Relaxed structures from a DFT study of gaseous GeMe3(NSi2H6); name: (disilylamino)trimethylgermane

They can include metastable forms and fragments. An ion may have rearranged or come apart. Learned potentials proposed many of the starting structures.

The neutral form of GeMe3(NSi2H6) (3 C, 1 Ge, 15 H, 1 N and 2 Si atoms, singlet), relaxed in ωB97X-D3(BJ):
22
pbc="F F F"
Ge 0.527 -0.001 0.567
C -0.351 0.651 2.177
H 0.375 0.668 3.005
H -0.735 1.672 2.038
H -1.187 -0.002 2.469
C 1.973 1.19 0.04
H 1.587 2.207 -0.124
H 2.744 1.231 0.825
H 2.446 0.842 -0.89
C 1.163 -1.823 0.818
H 1.913 -1.861 1.624
H 1.626 -2.205 -0.103
H 0.326 -2.483 1.089
Si -0.296 -0.517 -2.375
N -0.746 -0.01 -0.795
Si -2.358 0.503 -0.5
H -1.106 -1.675 -2.844
H 1.134 -0.928 -2.35
H -0.449 0.569 -3.382
H -3.117 0.382 -1.776
H -3.038 -0.327 0.533
H -2.43 1.918 -0.043

The cation of GeMe3(NSi2H6) (3 C, 1 Ge, 15 H, 1 N and 2 Si atoms, charge +1, doublet), relaxed in ωB97X-D3(BJ):
22
pbc="F F F"
Ge 0.599 0.016 0.682
C -0.354 0.675 2.225
H 0.346 0.687 3.075
H -0.716 1.702 2.075
H -1.196 0.023 2.497
C 1.947 1.219 -0.012
H 1.519 2.209 -0.223
H 2.724 1.339 0.759
H 2.422 0.821 -0.919
C 1.115 -1.846 0.788
H 1.836 -1.951 1.613
H 1.6 -2.188 -0.137
H 0.247 -2.484 1.008
Si -0.216 -0.538 -2.427
N -0.71 -0.014 -0.784
Si -2.415 0.483 -0.512
H -1.134 -1.65 -2.754
H 1.2 -0.942 -2.378
H -0.454 0.659 -3.266
H -3.117 0.364 -1.805
H -2.915 -0.458 0.514
H -2.328 1.874 -0.019

The neutral form of GeMe2(NSi2H6) (2 C, 1 Ge, 12 H, 1 N and 2 Si atoms, doublet), relaxed in ωB97X-D3(BJ):
18
pbc="F F F"
Ge -0.52 -1.032 0.301
C 0.622 -1.309 1.875
H 0.815 -0.338 2.358
H 0.11 -1.968 2.591
H 1.583 -1.768 1.604
C -2.214 -0.187 0.825
H -2 0.777 1.315
H -2.864 -0.008 -0.042
H -2.747 -0.836 1.535
Si 2.099 0.179 -0.824
N 0.373 0.177 -0.817
Si -0.565 1.215 -1.828
H 2.615 -1.218 -0.833
H 2.594 0.892 -2.028
H 2.664 0.847 0.382
H -1.698 0.458 -2.428
H 0.286 1.763 -2.914
H -1.152 2.356 -1.072

The cation of GeMe2(NSi2H6) (2 C, 1 Ge, 12 H, 1 N and 2 Si atoms, charge +1, singlet), relaxed in ωB97X-D3(BJ):
18
pbc="F F F"
Ge -0.432 -0.388 0.724
C 0.533 -0.558 2.366
H 0.615 0.435 2.838
H -0.002 -1.236 3.046
H 1.549 -0.934 2.18
C -2.241 -0.97 0.505
H -2.828 -0.208 -0.029
H -2.252 -1.894 -0.095
H -2.688 -1.173 1.488
Si -0.369 0.502 -2.257
N 0.383 0.342 -0.647
Si 2.042 0.994 -0.555
H -0.902 1.873 -2.398
H 0.705 0.23 -3.236
H -1.451 -0.505 -2.332
H 2.303 1.324 0.863
H 2.05 2.198 -1.413
H 2.984 -0.033 -1.047

The anion of GeMe2(NSi2H6) (2 C, 1 Ge, 12 H, 1 N and 2 Si atoms, charge -1, singlet), relaxed in ωB97X-D3(BJ):
18
pbc="F F F"
Ge -0.691 -1.245 0.294
C -2.264 -0.153 -0.373
H -2.759 0.361 0.469
H -1.968 0.604 -1.12
H -3.005 -0.829 -0.839
C 0.083 -1.658 -1.538
H 1.114 -2.043 -1.461
H -0.538 -2.453 -1.99
H 0.082 -0.798 -2.233
Si 0.892 0.383 2.375
N 0.507 0.326 0.731
Si 1.181 1.292 -0.476
H 1.716 -0.765 2.871
H -0.308 0.428 3.268
H 1.691 1.614 2.699
H 2.299 0.654 -1.248
H 0.195 1.728 -1.511
H 1.774 2.553 0.083
